Relaxed structures from a DFT study of an adlayer of (CH3)3CN on Mo(111)

They can include metastable forms and reference structures, such as a clean host or a free molecule. Learned potentials proposed many of the starting structures, and made any amorphous part.

A slab (C8H18Mo108N2), relaxed in rev-vdW-DF2 with the first 54 atoms held:
136
Lattice="13.3588 0 0 -6.6794 11.5691 0 0 0 30" pbc="T T F"
Mo 0 2.571 6
Mo 4.453 2.571 6
Mo 8.906 2.571 6
Mo -2.226 6.427 6
Mo 2.227 6.427 6
Mo 6.679 6.427 6
Mo -4.453 10.284 6
Mo 0 10.284 6
Mo 4.453 10.284 6
Mo 2.227 1.286 6.909
Mo 6.679 1.286 6.909
Mo 11.132 1.286 6.909
Mo 0 5.142 6.909
Mo 4.453 5.142 6.909
Mo 8.906 5.142 6.909
Mo -2.226 8.998 6.909
Mo 2.226 8.998 6.909
Mo 6.679 8.998 6.909
Mo 0 0 7.818
Mo 4.453 0 7.818
Mo 8.906 0 7.818
Mo -2.227 3.856 7.818
Mo 2.226 3.856 7.818
Mo 6.679 3.856 7.818
Mo -4.453 7.713 7.818
Mo 0 7.713 7.818
Mo 4.453 7.713 7.818
Mo 0 2.571 8.727
Mo 4.453 2.571 8.727
Mo 8.906 2.571 8.727
Mo -2.226 6.427 8.727
Mo 2.227 6.427 8.727
Mo 6.679 6.427 8.727
Mo -4.453 10.284 8.727
Mo 0 10.284 8.727
Mo 4.453 10.284 8.727
Mo 2.227 1.286 9.636
Mo 6.679 1.286 9.636
Mo 11.132 1.286 9.636
Mo 0 5.142 9.636
Mo 4.453 5.142 9.636
Mo 8.906 5.142 9.636
Mo -2.226 8.998 9.636
Mo 2.226 8.998 9.636
Mo 6.679 8.998 9.636
Mo 0 0 10.545
Mo 4.453 0 10.545
Mo 8.906 0 10.545
Mo -2.227 3.856 10.545
Mo 2.226 3.856 10.545
Mo 6.679 3.856 10.545
Mo -4.453 7.713 10.545
Mo 0 7.713 10.545
Mo 4.453 7.713 10.545
Mo 0.001 2.574 11.462
Mo 4.454 2.574 11.465
Mo 8.907 2.568 11.462
Mo -2.221 6.431 11.468
Mo 2.222 6.43 11.466
Mo 6.679 6.426 11.465
Mo -4.45 10.282 11.461
Mo 0.001 10.278 11.466
Mo 4.446 10.286 11.465
Mo 2.229 1.289 12.386
Mo 6.683 1.28 12.393
Mo 11.125 1.291 12.389
Mo 4.454 5.147 12.4
Mo 8.912 5.138 12.391
Mo 0.013 5.152 12.358
Mo -2.22 9 12.393
Mo 2.21 9.002 12.369
Mo 6.677 8.991 12.395
Mo -2.2 3.867 13.291
Mo 2.213 3.874 13.297
Mo 6.678 3.856 13.289
Mo -4.454 7.716 13.291
Mo 0.024 7.708 13.322
Mo 4.43 7.726 13.305
Mo 2.218 11.541 13.297
Mo -6.675 11.565 13.287
Mo -2.23 11.567 13.296
Mo 0.006 2.579 14.204
Mo 8.901 2.563 14.249
Mo -2.215 6.417 14.223
Mo 2.231 6.433 14.236
Mo 4.445 10.277 14.202
Mo 4.445 2.579 14.264
Mo 6.688 6.426 14.259
Mo -4.452 10.286 14.265
Mo 0.016 10.279 14.291
Mo 2.221 1.295 15.018
Mo 6.679 1.284 15.021
Mo 11.135 1.28 15.009
Mo 4.461 5.138 15.033
Mo 8.916 5.134 15.012
Mo -2.221 8.986 15.021
Mo 6.671 8.993 15.022
Mo 0.018 5.136 15.131
Mo 2.226 9.003 15.162
Mo 0.018 0.001 15.731
Mo 4.448 0 15.739
Mo 6.685 3.848 15.739
Mo -4.448 7.731 15.736
Mo 8.899 0.127 15.793
Mo 2.307 3.809 15.789
Mo -2.221 3.858 15.821
Mo -0.062 7.735 15.792
Mo 4.451 7.72 15.838
N -0.746 4.611 16.918
N 3.081 8.663 16.945
H 3.45 11.203 17.723
H 1.697 5.13 17.871
H 1.65 10.781 17.884
H 1.406 3.321 17.98
C -0.356 4.542 18.32
C 3.023 9.153 18.318
C 2.674 10.65 18.305
C 1.163 4.32 18.411
H -0.824 2.422 18.508
H -0.274 6.709 18.476
H 5.173 9.491 18.454
H 0.954 8.566 18.598
H 11.18 3.51 18.922
H -1.84 6.004 18.939
C -1.088 3.372 19
C -0.751 5.863 18.998
H 4.65 7.871 18.991
C 4.386 8.942 18.997
H 2.142 7.314 19.071
C 1.931 8.393 19.082
H 2.658 11.099 19.311
H 1.535 4.308 19.448
H 4.372 9.286 20.043
H -0.827 3.304 20.067
H -0.439 5.887 20.054
H 1.863 8.731 20.128

A slab (C8H18Mo108N2), relaxed in rev-vdW-DF2 with the first 54 atoms held:
136
Lattice="13.3588 0 0 -6.6794 11.5691 0 0 0 30" pbc="T T F"
Mo 0 2.571 6
Mo 4.453 2.571 6
Mo 8.906 2.571 6
Mo -2.226 6.427 6
Mo 2.227 6.427 6
Mo 6.679 6.427 6
Mo -4.453 10.284 6
Mo 0 10.284 6
Mo 4.453 10.284 6
Mo 2.227 1.286 6.909
Mo 6.679 1.286 6.909
Mo 11.132 1.286 6.909
Mo 0 5.142 6.909
Mo 4.453 5.142 6.909
Mo 8.906 5.142 6.909
Mo -2.226 8.998 6.909
Mo 2.226 8.998 6.909
Mo 6.679 8.998 6.909
Mo 0 0 7.818
Mo 4.453 0 7.818
Mo 8.906 0 7.818
Mo -2.227 3.856 7.818
Mo 2.226 3.856 7.818
Mo 6.679 3.856 7.818
Mo -4.453 7.713 7.818
Mo 0 7.713 7.818
Mo 4.453 7.713 7.818
Mo 0 2.571 8.727
Mo 4.453 2.571 8.727
Mo 8.906 2.571 8.727
Mo -2.226 6.427 8.727
Mo 2.227 6.427 8.727
Mo 6.679 6.427 8.727
Mo -4.453 10.284 8.727
Mo 0 10.284 8.727
Mo 4.453 10.284 8.727
Mo 2.227 1.286 9.636
Mo 6.679 1.286 9.636
Mo 11.132 1.286 9.636
Mo 0 5.142 9.636
Mo 4.453 5.142 9.636
Mo 8.906 5.142 9.636
Mo -2.226 8.998 9.636
Mo 2.226 8.998 9.636
Mo 6.679 8.998 9.636
Mo 0 0 10.545
Mo 4.453 0 10.545
Mo 8.906 0 10.545
Mo -2.227 3.856 10.545
Mo 2.226 3.856 10.545
Mo 6.679 3.856 10.545
Mo -4.453 7.713 10.545
Mo 0 7.713 10.545
Mo 4.453 7.713 10.545
Mo 0 10.283 11.447
Mo -0.001 2.572 11.488
Mo 4.454 2.573 11.461
Mo 8.912 2.569 11.465
Mo -2.221 6.425 11.463
Mo 2.226 6.426 11.459
Mo 6.681 6.429 11.459
Mo -4.455 10.283 11.464
Mo 4.455 10.289 11.464
Mo 2.214 9.008 12.348
Mo 2.214 1.291 12.404
Mo 6.683 1.287 12.386
Mo 11.13 1.289 12.401
Mo 0 5.13 12.398
Mo 4.46 5.15 12.394
Mo 8.911 5.14 12.404
Mo -2.227 8.996 12.39
Mo 6.677 8.997 12.409
Mo -0.004 0.007 13.283
Mo -2.215 3.843 13.285
Mo 2.23 3.851 13.295
Mo 6.681 3.863 13.294
Mo -4.45 7.715 13.295
Mo 0.014 7.741 13.285
Mo 4.438 7.724 13.293
Mo 2.201 11.535 13.281
Mo -2.217 11.561 13.284
Mo 2.249 6.448 14.205
Mo 4.46 10.269 14.219
Mo 4.467 2.58 14.262
Mo 8.909 2.587 14.272
Mo -2.231 6.433 14.273
Mo 6.684 6.431 14.259
Mo -4.455 10.276 14.273
Mo 0.003 10.28 14.254
Mo 0.038 2.585 14.542
Mo 2.32 1.251 15.017
Mo 6.685 1.292 15.017
Mo 8.92 5.146 15.03
Mo 0.033 5.242 14.999
Mo 4.461 5.15 15.022
Mo -2.218 8.999 15.021
Mo 6.685 8.988 15.036
Mo 10.965 1.187 15.073
Mo 2.222 8.992 15.116
Mo 0.002 0.135 15.719
Mo -2.115 3.808 15.711
Mo 2.25 3.864 15.742
Mo 6.682 3.854 15.744
Mo -4.443 7.711 15.746
Mo -2.21 11.554 15.75
Mo 8.824 0.049 15.809
Mo -0.059 7.695 15.772
Mo 4.43 7.719 15.837
N -0.978 2.023 16.438
N 2.988 8.56 16.924
H 1.265 2.771 17.841
C -0.786 2.065 17.939
H 1.408 10.571 17.862
H 0.043 4.088 17.983
H 3.191 10.976 17.998
H 0.646 0.4 18.105
H 5.582 11.471 18.124
H 0.601 8.316 18.21
H 10.442 1.778 18.321
C 0.307 3.071 18.316
H 10.937 3.488 18.287
C 2.704 8.882 18.314
C -0.375 0.675 18.449
C 2.355 10.377 18.416
C 11.249 2.472 18.601
H 1.709 6.973 18.648
C 1.507 8.044 18.793
H 4.806 9.149 18.82
H 4.19 7.498 19.095
C 3.94 8.568 19.174
H 0.469 3.086 19.405
H 2.189 10.715 19.452
H -0.339 0.647 19.551
H 11.347 2.489 19.698
H 1.277 8.228 19.854
H 3.765 8.806 20.235

A slab (C12H27Mo108N3), relaxed in rev-vdW-DF2 with the first 54 atoms held:
150
Lattice="13.3588 0 0 -6.6794 11.5691 0 0 0 30" pbc="T T F"
Mo 0 2.571 6
Mo 4.453 2.571 6
Mo 8.906 2.571 6
Mo -2.226 6.427 6
Mo 2.227 6.427 6
Mo 6.679 6.427 6
Mo -4.453 10.284 6
Mo 0 10.284 6
Mo 4.453 10.284 6
Mo 2.227 1.286 6.909
Mo 6.679 1.286 6.909
Mo 11.132 1.286 6.909
Mo 0 5.142 6.909
Mo 4.453 5.142 6.909
Mo 8.906 5.142 6.909
Mo -2.226 8.998 6.909
Mo 2.226 8.998 6.909
Mo 6.679 8.998 6.909
Mo 0 0 7.818
Mo 4.453 0 7.818
Mo 8.906 0 7.818
Mo -2.227 3.856 7.818
Mo 2.226 3.856 7.818
Mo 6.679 3.856 7.818
Mo -4.453 7.713 7.818
Mo 0 7.713 7.818
Mo 4.453 7.713 7.818
Mo 0 2.571 8.727
Mo 4.453 2.571 8.727
Mo 8.906 2.571 8.727
Mo -2.226 6.427 8.727
Mo 2.227 6.427 8.727
Mo 6.679 6.427 8.727
Mo -4.453 10.284 8.727
Mo 0 10.284 8.727
Mo 4.453 10.284 8.727
Mo 2.227 1.286 9.636
Mo 6.679 1.286 9.636
Mo 11.132 1.286 9.636
Mo 0 5.142 9.636
Mo 4.453 5.142 9.636
Mo 8.906 5.142 9.636
Mo -2.226 8.998 9.636
Mo 2.226 8.998 9.636
Mo 6.679 8.998 9.636
Mo 0 0 10.545
Mo 4.453 0 10.545
Mo 8.906 0 10.545
Mo -2.227 3.856 10.545
Mo 2.226 3.856 10.545
Mo 6.679 3.856 10.545
Mo -4.453 7.713 10.545
Mo 0 7.713 10.545
Mo 4.453 7.713 10.545
Mo 0.002 10.28 11.447
Mo 0.002 2.572 11.492
Mo 4.455 2.571 11.46
Mo 8.91 2.568 11.467
Mo -2.221 6.429 11.466
Mo 2.222 6.43 11.463
Mo 6.681 6.43 11.457
Mo -4.454 10.284 11.465
Mo 4.457 10.288 11.468
Mo 2.219 1.292 12.391
Mo 6.682 1.287 12.384
Mo 11.135 1.29 12.401
Mo 0.001 5.13 12.383
Mo 4.457 5.15 12.387
Mo 8.91 5.146 12.4
Mo -2.211 9.004 12.359
Mo 2.215 9.009 12.356
Mo 6.68 8.993 12.403
Mo 0 0.006 13.294
Mo -2.219 3.846 13.277
Mo 2.226 3.85 13.292
Mo 6.681 3.861 13.296
Mo -4.427 7.724 13.299
Mo 4.437 7.726 13.295
Mo -0.001 7.76 13.304
Mo -2.203 11.532 13.286
Mo 2.203 11.534 13.3
Mo 4.469 2.569 14.239
Mo -2.237 6.445 14.212
Mo 6.681 6.424 14.231
Mo 2.237 6.451 14.198
Mo -4.443 10.271 14.204
Mo 4.462 10.269 14.216
Mo 8.913 2.591 14.259
Mo -0.009 10.276 14.262
Mo 0.031 2.583 14.576
Mo 2.333 1.232 15
Mo 6.678 1.301 15.021
Mo 8.913 5.147 15.029
Mo 4.454 5.151 15.011
Mo 0.015 5.251 14.99
Mo 6.698 8.979 15.032
Mo 10.962 1.181 15.078
Mo -2.221 8.998 15.143
Mo 2.223 8.987 15.143
Mo 0.027 0.157 15.715
Mo -2.087 3.796 15.712
Mo 2.233 3.856 15.729
Mo 6.67 3.859 15.746
Mo 8.833 0.028 15.796
Mo 4.492 0.091 15.803
Mo -4.445 7.706 15.834
Mo -0.009 7.662 15.8
Mo 4.445 7.716 15.827
N -0.993 2.007 16.464
N 2.987 8.5 16.942
N -3.064 8.614 16.936
H 0.779 3.549 17.887
H -1.526 10.62 17.887
H -3.296 11.131 17.862
H 1.278 1.83 18.038
C -0.883 2.155 17.963
H 10.451 2.984 18.135
H -1.594 4.235 18.101
H 0.943 9.815 18.131
H 12.833 0.017 18.29
H 11.115 0.497 18.327
H 1.032 7.22 18.262
C -2.954 9.036 18.326
C 0.535 2.576 18.361
C 2.733 8.593 18.375
C -2.522 10.511 18.372
H 2.449 10.75 18.374
C 11.483 3.22 18.458
H -0.927 8.289 18.529
H -5.077 9.492 18.508
C 12.13 0.811 18.616
H 2.583 6.432 18.608
C 1.896 9.841 18.686
C 1.981 7.328 18.824
H 4.652 9.544 18.779
H 4.682 7.765 18.903
H -2.186 7.105 18.97
H 8.713 7.825 18.976
C -1.902 8.166 19.03
C -4.319 8.877 19.018
C 4.082 8.666 19.115
H -2.425 10.903 19.397
H 0.614 2.708 19.452
H -1.88 3.28 19.559
H 12.191 0.873 19.715
H 1.68 9.938 19.762
H 1.742 7.36 19.899
H -1.784 8.45 20.088
H -4.269 9.178 20.077
H 3.936 8.731 20.205

A slab (C12H27Mo108N3), relaxed in rev-vdW-DF2 with the first 54 atoms held:
150
Lattice="13.3588 0 0 -6.6794 11.5691 0 0 0 30" pbc="T T F"
Mo 0 2.571 6
Mo 4.453 2.571 6
Mo 8.906 2.571 6
Mo -2.226 6.427 6
Mo 2.227 6.427 6
Mo 6.679 6.427 6
Mo -4.453 10.284 6
Mo 0 10.284 6
Mo 4.453 10.284 6
Mo 2.227 1.286 6.909
Mo 6.679 1.286 6.909
Mo 11.132 1.286 6.909
Mo 0 5.142 6.909
Mo 4.453 5.142 6.909
Mo 8.906 5.142 6.909
Mo -2.226 8.998 6.909
Mo 2.226 8.998 6.909
Mo 6.679 8.998 6.909
Mo 0 0 7.818
Mo 4.453 0 7.818
Mo 8.906 0 7.818
Mo -2.227 3.856 7.818
Mo 2.226 3.856 7.818
Mo 6.679 3.856 7.818
Mo -4.453 7.713 7.818
Mo 0 7.713 7.818
Mo 4.453 7.713 7.818
Mo 0 2.571 8.727
Mo 4.453 2.571 8.727
Mo 8.906 2.571 8.727
Mo -2.226 6.427 8.727
Mo 2.227 6.427 8.727
Mo 6.679 6.427 8.727
Mo -4.453 10.284 8.727
Mo 0 10.284 8.727
Mo 4.453 10.284 8.727
Mo 2.227 1.286 9.636
Mo 6.679 1.286 9.636
Mo 11.132 1.286 9.636
Mo 0 5.142 9.636
Mo 4.453 5.142 9.636
Mo 8.906 5.142 9.636
Mo -2.226 8.998 9.636
Mo 2.226 8.998 9.636
Mo 6.679 8.998 9.636
Mo 0 0 10.545
Mo 4.453 0 10.545
Mo 8.906 0 10.545
Mo -2.227 3.856 10.545
Mo 2.226 3.856 10.545
Mo 6.679 3.856 10.545
Mo -4.453 7.713 10.545
Mo 0 7.713 10.545
Mo 4.453 7.713 10.545
Mo 0.002 2.571 11.468
Mo 4.455 2.566 11.465
Mo 8.901 2.573 11.466
Mo -2.228 6.425 11.469
Mo 2.223 6.431 11.469
Mo 6.683 6.429 11.467
Mo -4.457 10.285 11.466
Mo 0.004 10.286 11.465
Mo 4.453 10.28 11.466
Mo 2.224 1.286 12.39
Mo 6.681 1.284 12.371
Mo 11.132 1.271 12.353
Mo 0.001 5.141 12.399
Mo 4.467 5.147 12.353
Mo 8.91 5.145 12.39
Mo -2.237 9.005 12.353
Mo 2.229 8.993 12.389
Mo 6.681 8.997 12.397
Mo 8.929 0.003 13.303
Mo 13.336 0.004 13.31
Mo 11.133 3.831 13.299
Mo 2.249 3.867 13.297
Mo 6.665 3.873 13.303
Mo -4.435 7.731 13.31
Mo -0.02 7.725 13.299
Mo 4.462 7.688 13.309
Mo -2.232 11.546 13.301
Mo -0.008 2.567 14.202
Mo 4.446 2.574 14.205
Mo 8.914 2.576 14.202
Mo -2.223 6.436 14.201
Mo 2.238 6.419 14.198
Mo 0.004 10.272 14.203
Mo 6.679 6.425 14.263
Mo -4.449 10.282 14.263
Mo 4.454 10.284 14.262
Mo 2.221 1.282 15.026
Mo 6.68 1.285 14.997
Mo 0.003 5.141 15.029
Mo 8.908 5.148 15.028
Mo 2.232 8.993 15.027
Mo 6.68 8.999 15.046
Mo 11.131 1.275 15.123
Mo 4.465 5.14 15.124
Mo -2.228 9.005 15.124
Mo 4.476 0.052 15.76
Mo 2.256 3.848 15.829
Mo 6.716 3.809 15.761
Mo 11.117 3.832 15.828
Mo -0.006 7.737 15.832
Mo 8.833 7.672 15.788
Mo 4.458 7.803 15.791
Mo -6.604 11.522 15.791
Mo 2.171 11.56 15.761
N 11.151 2.166 16.922
N 3.675 4.719 16.922
N -1.463 8.543 16.923
H 5.159 6.77 17.897
H -3.979 8.788 17.919
H 5.531 11.44 17.92
H 0.048 1.254 18.013
H -3.389 7.057 18.016
H 3.367 7.153 17.978
H 9.828 0.235 18.286
C 11.325 1.815 18.324
H 5.981 4.502 18.322
C 3.878 5.065 18.321
C -1.854 8.569 18.325
H -2.457 10.661 18.29
C 12.485 0.812 18.446
C 4.199 6.566 18.422
C -3.306 8.076 18.447
H 9.179 1.855 18.701
H -0.79 3.551 18.748
H 1.751 5.331 18.708
H -0.985 6.617 18.745
H -0.732 10.399 18.703
C 10.029 1.171 18.845
H 4.863 3.17 18.752
C -1.752 10.012 18.847
C 5.056 4.247 18.876
H 2.355 3.679 19.026
H 10.822 3.813 19.026
H 0.125 7.992 19.024
C -1.714 3.086 19.129
C 2.596 4.751 19.112
C -0.918 7.649 19.127
H 12.707 0.54 19.491
H 4.325 6.909 19.462
H -3.652 8.024 19.492
H 10.105 0.91 19.913
H 5.233 4.461 19.942
H -2.014 10.076 19.916
H -1.581 2.864 20.199
H 2.711 4.993 20.181
H -1.176 7.645 20.198

A slab (C12H27Mo108N3), relaxed in rev-vdW-DF2 with the first 54 atoms held:
150
Lattice="13.3588 0 0 -6.6794 11.5691 0 0 0 30" pbc="T T F"
Mo 0 2.571 6
Mo 4.453 2.571 6
Mo 8.906 2.571 6
Mo -2.226 6.427 6
Mo 2.227 6.427 6
Mo 6.679 6.427 6
Mo -4.453 10.284 6
Mo 0 10.284 6
Mo 4.453 10.284 6
Mo 2.227 1.286 6.909
Mo 6.679 1.286 6.909
Mo 11.132 1.286 6.909
Mo 0 5.142 6.909
Mo 4.453 5.142 6.909
Mo 8.906 5.142 6.909
Mo -2.226 8.998 6.909
Mo 2.226 8.998 6.909
Mo 6.679 8.998 6.909
Mo 0 0 7.818
Mo 4.453 0 7.818
Mo 8.906 0 7.818
Mo -2.227 3.856 7.818
Mo 2.226 3.856 7.818
Mo 6.679 3.856 7.818
Mo -4.453 7.713 7.818
Mo 0 7.713 7.818
Mo 4.453 7.713 7.818
Mo 0 2.571 8.727
Mo 4.453 2.571 8.727
Mo 8.906 2.571 8.727
Mo -2.226 6.427 8.727
Mo 2.227 6.427 8.727
Mo 6.679 6.427 8.727
Mo -4.453 10.284 8.727
Mo 0 10.284 8.727
Mo 4.453 10.284 8.727
Mo 2.227 1.286 9.636
Mo 6.679 1.286 9.636
Mo 11.132 1.286 9.636
Mo 0 5.142 9.636
Mo 4.453 5.142 9.636
Mo 8.906 5.142 9.636
Mo -2.226 8.998 9.636
Mo 2.226 8.998 9.636
Mo 6.679 8.998 9.636
Mo 0 0 10.545
Mo 4.453 0 10.545
Mo 8.906 0 10.545
Mo -2.227 3.856 10.545
Mo 2.226 3.856 10.545
Mo 6.679 3.856 10.545
Mo -4.453 7.713 10.545
Mo 0 7.713 10.545
Mo 4.453 7.713 10.545
Mo 2.224 6.43 11.448
Mo 0.002 2.571 11.459
Mo 4.453 2.57 11.463
Mo 8.907 2.57 11.453
Mo -2.222 6.436 11.471
Mo 6.683 6.428 11.463
Mo -4.452 10.285 11.499
Mo -0.004 10.279 11.468
Mo 4.451 10.286 11.461
Mo 0.01 5.151 12.348
Mo 2.23 1.275 12.39
Mo 6.677 1.276 12.398
Mo 11.127 1.292 12.384
Mo 4.458 5.144 12.38
Mo 8.912 5.146 12.398
Mo -2.225 9.002 12.406
Mo 2.21 9.007 12.357
Mo 6.692 8.998 12.396
Mo -2.203 3.867 13.292
Mo 2.215 3.888 13.279
Mo 6.679 3.856 13.29
Mo -4.447 7.72 13.285
Mo 0.049 7.694 13.308
Mo 4.42 7.715 13.283
Mo 2.219 11.55 13.296
Mo -6.674 11.563 13.297
Mo -2.233 11.559 13.299
Mo -0.004 2.592 14.194
Mo 4.456 2.58 14.245
Mo 8.901 2.564 14.22
Mo -2.228 6.407 14.219
Mo 2.244 6.423 14.196
Mo 6.684 6.415 14.244
Mo 4.429 10.279 14.193
Mo 0.017 10.296 14.278
Mo -4.472 10.291 14.625
Mo 6.676 1.296 15.031
Mo 11.129 1.286 15.003
Mo 2.214 1.405 15.004
Mo 4.466 5.133 15.021
Mo 8.904 5.13 15.024
Mo 6.574 8.94 15.008
Mo 0.018 5.125 15.124
Mo -2.041 8.886 15.077
Mo 2.236 9.012 15.144
Mo -0.001 0 15.723
Mo 6.689 3.853 15.746
Mo -4.457 7.882 15.729
Mo -2.363 11.507 15.725
Mo 8.903 0.14 15.793
Mo 2.32 3.84 15.802
Mo 11.13 3.854 15.826
Mo 0.046 7.681 15.81
Mo 4.421 7.701 15.843
N -3.417 9.697 16.492
N -0.75 4.598 16.921
N 3.033 8.62 16.954
H 3.386 11.186 17.724
H 1.716 5.071 17.848
H 1.589 10.731 17.833
H 1.417 3.252 17.889
C -3.554 9.684 17.996
H -5.511 10.626 17.988
H -3.449 7.494 18.084
H 8.22 8.161 18.12
H 2.522 0.21 18.161
C -0.33 4.465 18.31
H -1.471 9.127 18.284
C 2.982 9.134 18.317
C 2.602 10.623 18.288
H -1.747 10.885 18.31
H -0.795 2.339 18.411
C 1.19 4.237 18.363
H 5.123 9.524 18.412
C -4.091 8.319 18.455
C -4.518 10.781 18.455
H -0.252 6.623 18.563
H 0.934 8.503 18.64
C -2.17 9.91 18.619
H 11.22 3.404 18.905
C -1.046 3.265 18.953
H 4.648 7.903 18.994
C 4.36 8.968 18.982
C -0.705 5.752 19.062
H -1.797 5.885 19.05
H 2.157 7.288 19.115
C 1.921 8.362 19.112
H 2.551 11.079 19.29
H 1.585 4.183 19.39
H -4.647 10.756 19.549
H -4.108 8.243 19.555
H -2.226 9.899 19.719
H -0.761 3.149 20.011
H 4.352 9.335 20.02
H -0.357 5.727 20.108
H 1.858 8.716 20.154

A slab (C12H27Mo108N3), relaxed in rev-vdW-DF2 with the first 54 atoms held:
150
Lattice="13.3588 0 0 -6.6794 11.5691 0 0 0 30" pbc="T T F"
Mo 0 2.571 6
Mo 4.453 2.571 6
Mo 8.906 2.571 6
Mo -2.226 6.427 6
Mo 2.227 6.427 6
Mo 6.679 6.427 6
Mo -4.453 10.284 6
Mo 0 10.284 6
Mo 4.453 10.284 6
Mo 2.227 1.286 6.909
Mo 6.679 1.286 6.909
Mo 11.132 1.286 6.909
Mo 0 5.142 6.909
Mo 4.453 5.142 6.909
Mo 8.906 5.142 6.909
Mo -2.226 8.998 6.909
Mo 2.226 8.998 6.909
Mo 6.679 8.998 6.909
Mo 0 0 7.818
Mo 4.453 0 7.818
Mo 8.906 0 7.818
Mo -2.227 3.856 7.818
Mo 2.226 3.856 7.818
Mo 6.679 3.856 7.818
Mo -4.453 7.713 7.818
Mo 0 7.713 7.818
Mo 4.453 7.713 7.818
Mo 0 2.571 8.727
Mo 4.453 2.571 8.727
Mo 8.906 2.571 8.727
Mo -2.226 6.427 8.727
Mo 2.227 6.427 8.727
Mo 6.679 6.427 8.727
Mo -4.453 10.284 8.727
Mo 0 10.284 8.727
Mo 4.453 10.284 8.727
Mo 2.227 1.286 9.636
Mo 6.679 1.286 9.636
Mo 11.132 1.286 9.636
Mo 0 5.142 9.636
Mo 4.453 5.142 9.636
Mo 8.906 5.142 9.636
Mo -2.226 8.998 9.636
Mo 2.226 8.998 9.636
Mo 6.679 8.998 9.636
Mo 0 0 10.545
Mo 4.453 0 10.545
Mo 8.906 0 10.545
Mo -2.227 3.856 10.545
Mo 2.226 3.856 10.545
Mo 6.679 3.856 10.545
Mo -4.453 7.713 10.545
Mo 0 7.713 10.545
Mo 4.453 7.713 10.545
Mo 2.224 6.429 11.448
Mo 0.001 2.572 11.461
Mo 4.454 2.569 11.461
Mo 8.907 2.57 11.454
Mo -2.222 6.433 11.469
Mo 6.68 6.427 11.461
Mo -4.452 10.284 11.491
Mo -0.003 10.278 11.471
Mo 4.452 10.282 11.461
Mo 2.23 1.271 12.39
Mo 6.683 1.277 12.401
Mo 11.122 1.291 12.388
Mo 4.454 5.141 12.383
Mo 8.914 5.142 12.399
Mo 0.016 5.152 12.357
Mo -2.224 8.998 12.395
Mo 2.224 8.981 12.361
Mo 6.693 9.002 12.39
Mo -2.205 3.868 13.296
Mo 2.216 3.888 13.287
Mo 6.679 3.857 13.291
Mo -4.448 7.722 13.278
Mo 0.055 7.683 13.309
Mo 4.42 7.708 13.287
Mo 2.226 11.546 13.299
Mo -6.678 11.568 13.294
Mo -2.233 11.558 13.293
Mo -0.004 2.593 14.192
Mo 4.462 2.575 14.244
Mo 8.904 2.574 14.225
Mo -2.225 6.408 14.22
Mo 6.679 6.42 14.242
Mo 0.02 10.292 14.23
Mo 4.434 10.276 14.193
Mo 2.242 6.42 14.262
Mo -4.476 10.295 14.583
Mo 6.678 1.293 15.027
Mo 11.121 1.293 15.01
Mo 2.212 1.399 15.002
Mo 4.468 5.134 15.03
Mo 8.9 5.139 15.024
Mo 6.576 8.956 15.006
Mo 0.011 5.127 15.138
Mo -2.051 8.895 15.061
Mo 2.245 8.999 15.151
Mo 6.687 3.853 15.746
Mo -4.454 7.869 15.719
Mo -2.366 11.501 15.72
Mo 6.675 11.567 15.725
Mo 8.913 0.007 15.832
Mo 2.327 3.828 15.803
Mo -2.221 3.853 15.83
Mo 4.527 7.633 15.804
Mo 0.026 7.698 15.806
N -3.441 9.701 16.469
N -0.747 4.599 16.935
N 2.378 9.93 16.939
H 4.669 8.756 17.849
H 1.339 3.167 17.874
H 1.754 4.962 17.881
H 3.247 7.58 17.898
H -5.564 10.609 17.95
C -3.593 9.694 17.972
H 2.456 0.214 18.121
H -3.463 7.505 18.077
H 8.198 8.151 18.092
C -0.325 4.488 18.324
H -1.508 9.157 18.278
C 2.753 9.66 18.322
H -1.8 10.913 18.291
H 4.348 11.146 18.346
C 1.174 4.15 18.374
C -4.118 8.325 18.435
C 3.722 8.469 18.368
C -4.574 10.781 18.419
H -0.951 2.409 18.514
H -0.029 6.629 18.5
C -2.217 9.936 18.602
H 0.979 8.462 18.682
H 9.443 0.201 18.879
C 3.44 10.9 18.922
C -1.127 3.373 19.018
H 11.152 3.595 18.967
C -0.577 5.829 19.029
H -1.649 6.076 19.001
C 1.486 9.334 19.126
H 0.79 10.185 19.093
H 1.562 4.051 19.401
H 4.008 8.183 19.394
H -4.144 8.258 19.536
H -4.708 10.761 19.512
H -2.279 9.931 19.703
H 3.718 10.733 19.975
H -0.846 3.277 20.079
H -0.238 5.811 20.078
H 1.724 9.103 20.177
